Relaxed point defects in BeSnP2 (I-42d)

Each is one defect in a periodic cell, named by the atoms that it adds and removes. Nearby atoms may have rearranged, and its site needn't be the most stable one. Unless it was free, the lattice is the bulk crystal's, which may come from another functional.

P in place of one Be atom (Be11P25Sn12, charge +3), relaxed in r2SCAN:
48
Lattice="2.7041 -8.1124 -5.4374 2.7041 8.1124 -5.4374 8.1124 -2.7041 5.4374" pbc="T T T"
Be 5.487 -2.706 -8.163
Be 5.332 2.715 -8.159
Sn 8.149 -0.07 -8.103
P 4.059 -3.722 -6.809
P 6.736 -1.629 -6.767
P 4.059 1.632 -6.787
Sn 5.471 -5.343 -5.511
Be 8.098 2.677 -5.467
Be 8.1 -2.721 -5.449
Sn 5.384 0.004 -5.405
Sn 10.767 0.043 -5.372
Sn 5.464 5.332 -5.372
P 3.83 -6.738 -4.072
P 12.403 -4.054 -4.067
P 7.03 -4.048 -4.06
P 3.75 -1.357 -4.05
P 9.154 -1.362 -4.089
P 7.033 1.351 -4.085
P 3.777 4.038 -4.077
Be 8.118 -5.405 -2.735
Sn 5.403 -2.688 -2.715
Sn 10.753 -2.636 -2.669
Be 8.086 -0.006 -2.736
Be 2.722 0.07 -2.735
Sn 5.412 2.684 -2.731
Sn 10.736 2.664 -2.748
Be 8.101 5.314 -2.746
P 9.456 -9.709 -1.374
P 6.767 -6.48 -1.385
P 4.058 -4.357 -1.396
P 9.454 -4.336 -1.365
P 1.377 -1.109 -1.367
P 6.76 -1.073 -1.361
P 9.451 1.045 -1.357
P 4.064 1.073 -1.351
P 6.742 4.328 -1.366
Sn 8.061 2.665 -0.069
Be 10.807 -5.377 -0.009
Sn 8.109 -2.694 -0.013
P 0.006 0.002 -0.005
Be 5.426 -0.002 -0.011
Be 10.82 0 -0.013
P 6.481 -4.071 1.324
P 9.745 -1.346 1.346
P 9.738 -6.727 1.359
P 4.371 -1.354 1.374
P 6.479 1.346 1.375
Sn 8.184 0.055 2.678

P in place of one Be atom (Be11P25Sn12, charge +1), loosely relaxed in r2SCAN:
48
Lattice="2.7041 -8.1124 -5.4374 2.7041 8.1124 -5.4374 8.1124 -2.7041 5.4374" pbc="T T T"
Be 5.481 -2.705 -8.189
Sn 8.132 -0.054 -8.169
Be 5.334 2.704 -8.178
P 4.064 -3.715 -6.817
P 6.74 -1.634 -6.803
P 4.058 1.637 -6.79
Sn 5.47 -5.339 -5.487
Be 8.118 -2.686 -5.473
Sn 5.405 -0.005 -5.418
Be 8.106 2.686 -5.448
Sn 5.509 5.294 -5.419
P 3.804 -6.705 -4.094
P 12.415 -4.069 -4.095
P 7.069 -4.007 -4.087
P 3.749 -1.353 -4.052
P 9.153 -1.334 -4.105
P 7.048 1.348 -4.079
P 3.779 4.033 -4.09
Be 8.103 -5.388 -2.745
Sn 5.405 -2.706 -2.716
Sn 10.774 -2.636 -2.721
Be 2.717 0.041 -2.718
Be 8.091 -0.016 -2.729
Sn 5.406 2.682 -2.724
Sn 10.78 2.704 -2.69
Be 8.113 5.338 -2.719
P 6.689 -6.397 -1.435
P 4.106 -4.442 -1.427
P 9.46 -4.337 -1.38
P 6.76 -1.076 -1.352
P 9.443 1.036 -1.351
P 6.754 4.322 -1.362
P 9.372 -9.673 -1.307
P 1.466 -1.126 -1.299
P 4.059 1.055 -1.334
Sn 8.018 -7.99 0.004
Be 10.806 -5.382 -0.007
Sn 8.112 -2.707 0.005
Be 5.415 -0.031 0.007
Be 10.811 -0.011 -0.004
Sn 8.047 2.644 -0.026
P 9.734 -6.716 1.372
P 6.475 -4.067 1.361
P 4.39 -1.384 1.389
P 9.745 -1.356 1.373
P 6.444 1.305 1.411
Sn 8.144 0.017 2.738
P 8.112 -2.702 5.394

P in place of one Be atom (Be11P25Sn12, charge +2, atomic moments summing to 0.4 μB), loosely relaxed in r2SCAN:
48
Lattice="2.7041 -8.1124 -5.4374 2.7041 8.1124 -5.4374 8.1124 -2.7041 5.4374" pbc="T T T"
Be 5.484 -2.704 -8.174
Be 5.331 2.708 -8.17
Sn 8.147 -0.058 -8.129
P 4.061 -3.725 -6.814
P 6.743 -1.632 -6.783
P 4.054 1.636 -6.789
Sn 5.459 -5.35 -5.493
Be 8.112 -2.706 -5.458
Be 8.101 2.683 -5.454
Sn 5.392 0.002 -5.421
Sn 5.501 5.303 -5.413
P 3.811 -6.735 -4.072
P 12.414 -4.053 -4.073
P 7.043 -4.031 -4.077
P 3.755 -1.358 -4.055
P 9.159 -1.345 -4.1
P 7.039 1.347 -4.082
P 3.784 4.042 -4.085
Be 8.11 -5.397 -2.741
Sn 5.401 -2.704 -2.705
Sn 10.764 -2.638 -2.692
Be 2.724 0.049 -2.729
Be 8.093 -0.011 -2.732
Sn 5.409 2.684 -2.732
Sn 10.767 2.691 -2.714
Be 8.102 5.334 -2.733
P 6.722 -6.428 -1.409
P 4.087 -4.412 -1.414
P 9.454 -4.337 -1.37
P 6.762 -1.074 -1.356
P 9.451 1.047 -1.354
P 6.748 4.322 -1.365
P 9.394 -9.672 -1.339
P 1.443 -1.138 -1.326
P 4.061 1.067 -1.344
Sn 8.034 -8.017 0.019
Be 10.805 -5.384 -0.008
Sn 8.107 -2.704 0.001
Be 5.419 -0.016 -0.002
Be 10.815 -0.001 -0.004
Sn 8.062 2.662 -0.046
P 9.728 -6.725 1.364
P 6.477 -4.068 1.35
P 4.374 -1.37 1.377
P 9.745 -1.35 1.364
P 6.467 1.332 1.385
Sn 8.152 0.036 2.709
P 8.115 -2.705 5.397

Be in place of one P atom (Be13P23Sn12, charge +1), loosely relaxed in r2SCAN:
48
Lattice="2.7041 -8.1124 -5.4374 2.7041 8.1124 -5.4374 8.1124 -2.7041 5.4374" pbc="T T T"
Sn 8.01 -0.032 -8.216
Be 5.456 -2.695 -8.149
Be 5.196 2.985 -7.893
P 4.078 -3.724 -6.822
P 4.069 1.593 -6.763
P 6.785 -1.663 -6.75
Sn 5.278 -5.454 -5.451
Be 2.731 -2.674 -5.467
Be 8.097 -2.753 -5.414
Sn 5.462 -0.016 -5.41
Sn 10.75 0.016 -5.416
Be 2.73 2.716 -5.412
Sn 5.488 5.417 -5.339
Be 4.246 -7.533 -4.855
P 6.975 -4.113 -4.097
P 12.46 -4.038 -4.053
P 9.169 -1.367 -4.058
P 3.786 -1.341 -4.071
P 7.064 1.375 -4.068
P 3.816 4.06 -4.061
Be 8.079 -5.42 -2.729
Sn 5.436 -2.686 -2.737
Sn 10.795 -2.693 -2.711
Be 8.127 0.015 -2.72
Be 2.781 0.067 -2.73
Sn 5.447 2.717 -2.697
Be 8.122 5.387 -2.713
P 9.436 -9.661 -1.375
P 6.721 -6.513 -1.402
P 9.448 -4.333 -1.361
P 6.781 -1.06 -1.357
P 4.109 1.117 -1.359
P 4.091 -4.297 -1.336
P 9.495 1.099 -1.326
P 6.79 4.344 -1.335
P 1.471 -0.96 -1.245
Be 10.429 5.067 -0.333
Be 5.443 -5.426 -0.005
Sn 8.141 -2.675 -0.004
Be 5.425 -0.001 -0.016
Sn 8.088 2.69 0.021
P 9.762 -6.737 1.352
P 6.514 -4.029 1.364
P 4.407 -1.339 1.409
P 9.755 -1.325 1.38
P 6.479 1.341 1.371
Sn 8.106 -5.372 2.742
Sn 8.145 0.054 2.721

Be in place of one P atom (Be13P23Sn12, charge +3), loosely relaxed in r2SCAN:
48
Lattice="2.7041 -8.1124 -5.4374 2.7041 8.1124 -5.4374 8.1124 -2.7041 5.4374" pbc="T T T"
Be 5.435 -2.726 -8.182
Be 5.401 -0.171 -7.974
Be 5.265 2.998 -8.002
P 4.21 1.441 -6.969
P 6.793 -1.43 -6.945
P 4.126 -3.832 -6.733
Be 2.77 -2.696 -5.478
Be 8.157 -2.67 -5.492
Sn 5.504 -5.481 -5.355
Be 2.715 2.749 -5.433
Sn 5.479 0.012 -5.261
P 7.076 -3.99 -4.096
P 12.429 -4.004 -4.104
P 3.794 -1.368 -4.072
P 9.154 -1.264 -4.149
P 3.821 4.084 -4.119
P 7.082 1.446 -4.047
Sn 5.446 -7.753 -3.027
Sn 10.649 -2.706 -2.807
Be 2.751 0.032 -2.754
Be 8.162 -5.356 -2.743
Sn 5.446 -2.677 -2.708
Be 8.123 0.042 -2.735
Sn 5.408 2.763 -2.706
P 9.472 -9.676 -1.43
P 6.8 -6.407 -1.396
P 4.083 -4.29 -1.354
P 9.486 -4.337 -1.352
P 1.401 -1.064 -1.414
P 6.814 -1.057 -1.382
P 4.102 1.067 -1.369
P 9.532 1.088 -1.403
P 6.804 4.383 -1.382
Be 10.609 5.169 -0.316
Sn 8.113 -8.085 -0.069
Sn 8.077 2.646 -0.092
Be 5.447 -5.368 -0.033
Sn 8.147 -2.672 -0.015
Sn 2.736 -2.646 0.001
Be 5.474 0.002 -0.044
P 9.76 -6.743 1.288
P 6.491 -3.998 1.322
P 4.342 -1.281 1.331
P 9.803 -1.338 1.324
P 6.526 1.36 1.364
Sn 8.119 -5.37 2.656
Be 5.416 -2.652 2.682
Sn 8.192 0.025 2.682

Be in place of one P atom (Be13P23Sn12, charge -1), loosely relaxed in r2SCAN:
48
Lattice="2.7041 -8.1124 -5.4374 2.7041 8.1124 -5.4374 8.1124 -2.7041 5.4374" pbc="T T T"
Be 5.441 -2.678 -8.186
Be 5.242 2.882 -7.938
P 4.114 -3.755 -6.842
P 6.81 -1.65 -6.781
P 4.065 1.572 -6.76
Be 2.764 -2.726 -5.472
Sn 5.333 -5.442 -5.374
Be 8.138 -2.727 -5.436
Sn 5.464 -0.047 -5.421
Be 2.703 2.702 -5.433
Be 3.869 -6.976 -4.337
P 7.06 -4.062 -4.095
P 12.472 -4.036 -4.128
P 3.796 -1.366 -4.071
P 9.214 -1.367 -4.075
P 7.054 1.357 -4.073
P 3.803 4.051 -4.093
Sn 5.306 -8.012 -2.753
Be 8.112 -5.424 -2.732
Sn 5.447 -2.719 -2.741
Sn 10.841 -2.734 -2.745
Be 2.725 0.01 -2.716
Be 8.134 -0.011 -2.728
Sn 5.411 2.696 -2.706
P 9.481 -4.348 -1.36
P 6.771 -1.081 -1.361
P 1.343 -1.041 -1.353
P 4.057 1.096 -1.356
P 9.485 1.078 -1.367
P 6.787 4.312 -1.363
P 6.801 -6.507 -1.345
P 4.08 -4.318 -1.335
Be 10.687 5.386 -0.095
Sn 8.129 -8.153 -0.025
Be 5.455 -5.436 -0.01
Sn 2.704 -2.656 0.02
Sn 8.132 -2.704 -0.01
Be 5.392 -0.019 -0.017
Sn 8.117 2.682 0.026
P 9.813 -6.834 1.329
P 6.503 -4.066 1.34
P 4.306 -1.327 1.379
P 9.742 -1.347 1.367
P 6.471 1.316 1.354
Sn 8.154 -5.41 2.706
Be 5.383 -2.717 2.668
Sn 8.118 0.011 2.737
P 6.713 -1.661 4.005

Be in place of one P atom (Be13P23Sn12, charge -3), loosely relaxed in r2SCAN:
48
Lattice="2.7041 -8.1124 -5.4374 2.7041 8.1124 -5.4374 8.1124 -2.7041 5.4374" pbc="T T T"
Be 5.43 -2.676 -8.168
Be 5.403 2.659 -8.122
P 4.106 -3.766 -6.812
P 6.806 -1.621 -6.792
P 4.053 1.653 -6.756
Sn 5.434 -0.014 -5.456
Be 2.735 -2.729 -5.449
Be 8.115 -2.708 -5.439
Sn 5.212 -5.546 -5.283
Be 3.68 -6.816 -4.084
P 7.037 -4.07 -4.124
P 12.499 -3.978 -4.102
P 3.792 -1.358 -4.07
P 9.216 -1.35 -4.088
P 7.038 1.369 -4.088
P 3.811 4.087 -4.088
Sn 5.265 -7.976 -2.857
Be 8.089 -5.404 -2.736
Sn 5.427 -2.756 -2.738
Sn 10.851 -2.689 -2.709
Be 2.711 0.013 -2.706
Be 8.119 -0.009 -2.734
Sn 5.393 2.702 -2.695
P 6.766 -6.495 -1.38
P 4.022 -4.337 -1.367
P 9.478 -4.336 -1.36
P 6.759 -1.089 -1.367
P 9.455 1.085 -1.36
P 6.787 4.322 -1.355
P 1.32 -1.025 -1.342
P 4.036 1.111 -1.338
Sn 8.129 -8.099 -0.046
Be 5.429 -5.411 -0.039
Sn 8.116 -2.714 -0.007
Sn 2.754 -2.621 0.001
Be 5.384 -0.021 -0.01
Be 10.8 0.014 0.009
Sn 8.132 2.713 0.063
P 9.78 -6.821 1.364
P 6.501 -4.098 1.36
P 4.356 -1.334 1.421
P 9.723 -1.333 1.372
P 6.467 1.329 1.363
Sn 8.179 -5.434 2.706
Be 5.415 -2.72 2.682
Sn 8.112 0.02 2.767
P 6.742 -1.67 4.047
Be 8.074 -2.671 5.368

Be in place of one P atom (Be13P23Sn12, charge +2, atomic moments summing to 0.6 μB), relaxed in r2SCAN:
48
Lattice="2.7041 -8.1124 -5.4374 2.7041 8.1124 -5.4374 8.1124 -2.7041 5.4374" pbc="T T T"
Be 5.44 -2.714 -8.163
Be 5.558 -0.156 -8.002
Be 5.274 2.978 -8.011
P 4.234 1.434 -6.954
P 4.129 -3.792 -6.772
P 6.789 -1.534 -6.842
Be 2.767 -2.688 -5.494
Be 8.159 -2.694 -5.463
Be 2.741 2.741 -5.436
Sn 5.417 -5.486 -5.334
Sn 5.488 -0.031 -5.26
P 7.077 -4.013 -4.113
P 12.454 -3.98 -4.101
P 3.784 -1.372 -4.062
P 9.167 -1.275 -4.137
P 7.081 1.439 -4.06
P 3.831 4.09 -4.113
Sn 5.316 -7.775 -3.016
Be 8.143 -5.362 -2.755
Sn 10.686 -2.703 -2.791
Sn 5.464 -2.686 -2.729
Be 2.756 0.046 -2.749
Be 8.125 0.043 -2.736
Sn 5.414 2.753 -2.698
P 9.47 -9.669 -1.438
P 6.769 -6.429 -1.43
P 4.085 -4.287 -1.358
P 9.472 -4.334 -1.362
P 1.397 -1.057 -1.419
P 6.793 -1.042 -1.379
P 4.086 1.105 -1.371
P 9.548 1.083 -1.406
P 6.818 4.376 -1.374
Be 10.613 5.19 -0.311
Sn 8.096 -8.079 -0.078
Sn 8.113 2.651 -0.081
Be 5.452 -5.377 -0.043
Sn 8.141 -2.662 -0.028
Sn 2.74 -2.637 -0.003
Be 5.44 0.026 -0.046
P 9.763 -6.749 1.276
P 6.492 -3.997 1.318
P 9.797 -1.331 1.32
P 4.308 -1.246 1.35
P 6.528 1.369 1.352
Sn 8.129 -5.369 2.649
Be 5.405 -2.645 2.673
Sn 8.195 0.047 2.687

Be in place of one P atom (Be13P23Sn12, charge -2, atomic moments summing to 0.5 μB), loosely relaxed in r2SCAN:
48
Lattice="2.7041 -8.1124 -5.4374 2.7041 8.1124 -5.4374 8.1124 -2.7041 5.4374" pbc="T T T"
Be 5.436 -2.667 -8.172
Be 5.364 2.733 -8.078
P 4.108 -3.763 -6.833
P 6.81 -1.63 -6.78
P 4.067 1.615 -6.761
Be 2.742 -2.734 -5.465
Be 8.129 -2.718 -5.432
Sn 5.445 -0.029 -5.432
Be 2.704 2.705 -5.433
Sn 5.255 -5.497 -5.316
Be 3.69 -6.794 -4.115
P 7.046 -4.069 -4.108
P 12.49 -3.998 -4.117
P 3.789 -1.367 -4.075
P 9.215 -1.355 -4.076
P 7.041 1.366 -4.071
P 3.797 4.067 -4.084
Sn 5.256 -7.975 -2.808
Be 8.1 -5.417 -2.731
Sn 5.432 -2.737 -2.741
Sn 10.851 -2.705 -2.727
Be 2.716 0.003 -2.715
Be 8.126 -0.004 -2.725
Sn 5.392 2.698 -2.694
P 6.786 -6.503 -1.354
P 9.478 -4.34 -1.364
P 6.758 -1.081 -1.365
P 1.334 -1.048 -1.353
P 9.474 1.089 -1.359
P 6.784 4.316 -1.356
P 4.057 -4.323 -1.341
P 4.032 1.103 -1.342
Sn 8.133 -8.121 -0.023
Be 5.443 -5.418 -0.019
Sn 2.718 -2.654 0.014
Sn 8.122 -2.703 -0.008
Be 5.377 -0.02 -0.016
Sn 8.128 2.702 0.048
P 6.492 -4.062 1.35
P 6.461 1.322 1.35
P 9.789 -6.817 1.357
P 4.298 -1.314 1.399
P 9.732 -1.34 1.369
Sn 8.156 -5.413 2.698
Be 5.387 -2.7 2.678
Sn 8.106 0.018 2.743
P 6.729 -1.655 4.033
Be 8.053 -2.684 5.369

Be in place of one Sn atom (Be13P24Sn11, charge -2), relaxed in r2SCAN:
48
Lattice="2.7041 -8.1124 -5.4374 2.7041 8.1124 -5.4374 8.1124 -2.7041 5.4374" pbc="T T T"
Be 5.456 -2.666 -8.101
Sn 8.031 -0.05 -8.061
Be 5.377 2.656 -8.102
P 4.066 -3.782 -6.781
P 6.608 -1.49 -6.622
P 4.215 1.485 -6.632
Be 8.059 -2.678 -5.474
Be 2.763 2.665 -5.473
Sn 5.426 -5.412 -5.426
Be 2.749 -2.651 -5.405
Be 5.411 -0.001 -5.444
Sn 10.813 0.01 -5.418
Be 8.065 2.641 -5.432
Sn 5.409 5.393 -5.432
P 3.934 -1.2 -4.24
P 6.887 1.199 -4.246
P 3.791 -6.766 -4.065
P 12.447 -4.052 -4.06
P 7.029 -4.04 -4.062
P 9.217 -1.383 -4.062
P 3.78 4.056 -4.056
Sn 5.354 -2.632 -2.789
Be 2.758 -0.038 -2.795
Be 8.068 0.021 -2.799
Sn 5.444 2.621 -2.809
Be 8.114 -5.409 -2.722
Sn 10.812 2.7 -2.716
Be 8.093 5.393 -2.726
Sn 10.89 -2.657 -2.632
P 9.453 -9.743 -1.353
P 6.759 -6.496 -1.365
P 4.065 -4.31 -1.377
P 9.474 -4.333 -1.358
P 1.381 -1.081 -1.382
P 6.758 -1.08 -1.37
P 4.049 1.079 -1.369
P 9.454 1.058 -1.372
P 6.724 4.302 -1.383
Sn 8.103 -2.714 -0.012
Be 0.016 -0.008 -0.007
Be 5.395 -0.008 -0.009
Sn 8.119 2.715 -0.004
P 9.755 -6.755 1.381
P 6.469 -4.078 1.352
P 9.732 -1.351 1.355
P 4.292 -1.336 1.388
P 6.491 1.347 1.357
Sn 8.118 0.003 2.73

Be in place of one Sn atom (Be13P24Sn11, charge -1, atomic moments summing to 0.6 μB), loosely relaxed in r2SCAN:
48
Lattice="2.7041 -8.1124 -5.4374 2.7041 8.1124 -5.4374 8.1124 -2.7041 5.4374" pbc="T T T"
Be 5.439 -2.665 -8.09
Sn 8.043 -0.03 -8.083
Be 5.388 2.666 -8.105
P 4.063 -3.79 -6.792
P 6.606 -1.485 -6.651
P 4.224 1.485 -6.652
Sn 5.421 -5.413 -5.423
Be 2.742 -2.65 -5.401
Be 8.061 -2.674 -5.444
Be 5.412 0.003 -5.387
Be 8.071 2.646 -5.433
Be 2.749 2.663 -5.444
Sn 5.414 5.403 -5.433
P 3.94 -1.21 -4.254
P 6.889 1.207 -4.25
P 3.785 -6.766 -4.073
P 12.449 -4.054 -4.076
P 7.027 -4.041 -4.071
P 9.214 -1.37 -4.072
P 3.783 4.052 -4.069
Sn 5.358 -2.635 -2.782
Be 2.758 -0.038 -2.778
Be 8.071 0.012 -2.773
Sn 5.439 2.624 -2.785
Be 8.113 -5.411 -2.718
Sn 10.815 2.702 -2.72
Be 8.097 5.395 -2.726
Sn 10.884 -2.665 -2.638
P 9.452 -9.745 -1.357
P 6.761 -6.494 -1.361
P 4.064 -4.31 -1.377
P 9.47 -4.332 -1.367
P 1.379 -1.082 -1.382
P 6.754 -1.08 -1.374
P 4.049 1.071 -1.371
P 9.457 1.055 -1.381
P 6.722 4.312 -1.386
Sn 8.123 -8.101 0.017
Sn 8.094 -2.719 -0.011
Be 0.018 -0.005 -0.012
Be 5.401 -0.01 -0.002
Sn 8.115 2.71 0.004
P 9.732 -1.365 1.343
P 9.759 -6.754 1.382
P 6.465 -4.082 1.354
P 4.297 -1.337 1.388
P 6.487 1.346 1.353
Sn 8.116 -0.006 2.724

Sn in place of one Be atom (Be11P24Sn13, charge +2), relaxed in r2SCAN:
48
Lattice="2.7041 -8.1124 -5.4374 2.7041 8.1124 -5.4374 8.1124 -2.7041 5.4374" pbc="T T T"
Be 5.444 -2.764 -8.113
Sn 8.18 -0.05 -8.078
Be 5.373 2.759 -8.107
P 4.06 -3.78 -6.767
P 6.751 -1.635 -6.783
P 4.065 1.633 -6.786
Sn 5.503 -5.351 -5.466
Be 8.105 2.691 -5.453
Be 8.116 -2.702 -5.447
Sn 5.419 0.006 -5.437
Sn 10.774 0.061 -5.391
Sn 5.443 5.331 -5.394
P 7.06 -4.019 -4.056
P 3.802 -1.354 -4.097
P 9.175 -1.352 -4.086
P 7.035 1.356 -4.084
P 3.764 4.036 -4.074
P 3.952 -6.602 -3.912
P 12.264 -4.215 -3.918
Be 2.767 0.04 -2.792
Sn 10.755 2.635 -2.779
Be 8.045 5.353 -2.797
Be 8.116 -5.396 -2.728
Sn 5.41 -2.686 -2.714
Be 8.096 -0.005 -2.736
Sn 5.408 2.693 -2.734
Sn 10.736 -2.655 -2.639
P 9.3 -9.588 -1.535
P 1.508 -1.235 -1.531
P 6.771 -6.459 -1.355
P 4.073 -4.334 -1.356
P 6.765 -1.074 -1.36
P 4.06 1.072 -1.365
P 9.447 1.054 -1.356
P 6.743 4.341 -1.378
P 9.435 -4.336 -1.331
Sn 8.027 2.654 -0.064
Be 10.815 -5.39 -0.004
Sn 8.092 -2.699 0.009
Be 5.412 -0.009 -0.025
Be 10.814 -0.006 -0.013
P 6.47 -4.069 1.34
P 4.324 -1.347 1.332
P 9.737 -1.35 1.344
P 9.756 -6.756 1.353
P 6.449 1.347 1.353
Sn 8.16 0.073 2.65
Sn 8.11 -2.703 5.436
